Crystal record: MgLa2CN (Cmme)

This crystal was built from MgLa2N2 (I4/mmm; itself a constructed crystal) by making a 2 + 2 superlattice of N and C (110) planes (on the ordered crystal's own axes).

r2SCAN: meta-GGA DFT (VASP), gave the structure
PBEsol: plane-wave DFT (VASP), relaxed for itself
PET-OMAD-S: machine-learned potential, relaxed for itself

Computing times, on virtual CPUs of a shared Intel Xeon server
Method | k-points | One run
r2SCAN (VASP) | 6×6×3 | 5.9 min on 16 CPUs
PBEsol (VASP) | 6×6×3 | 4.2 min on 12 CPUs
PET-OMAD-S | n/a | under 1 s on 1 CPU
One run is the wall time to compute the 20-atom cell from scratch, at fixed geometry with those k-points, plus any analysis of its bands, orbitals and charges, which differs between methods.

The formation energy's elemental references include diamond-cubic C. The density of states is a broadened average over interpolated bands, and can be 20% or more from the value at the Fermi level itself.

data_MgLa2CN
_symmetry_space_group_name_H-M 'Cmme'
_symmetry_Int_Tables_number 67
_cell_length_a 5.484
_cell_length_b 13.478
_cell_length_c 11.041
_cell_angle_alpha 90
_cell_angle_beta 90
_cell_angle_gamma 90
loop_
_atom_site_label
_atom_site_fract_x
_atom_site_fract_y
_atom_site_fract_z
C1 0 0.5899 0.1337
N1 0 0.0902 0.3793
Mg1 0 0.75 0.1352
Mg2 0 0.25 0.3812
La1 0 0.0934 0.1261
La2 0 0.0881 0.6242

Property | r2SCAN | PBEsol | PET-OMAD-S
Formation energy (eV/atom) | −0.623 | −0.493 | −0.422
Volume per atom (Å³) | 20.40 | 19.70 | 20.18
Bulk modulus (GPa) | n/a | n/a | 70
Density of states within 0.4 eV of E_F (states/eV per atom) | 0.44 | 0.50 | n/a

It has no band gap in r2SCAN.

At 0 K, PET-OMAD-S finds no imaginary vibration in a supercell of 80 atoms.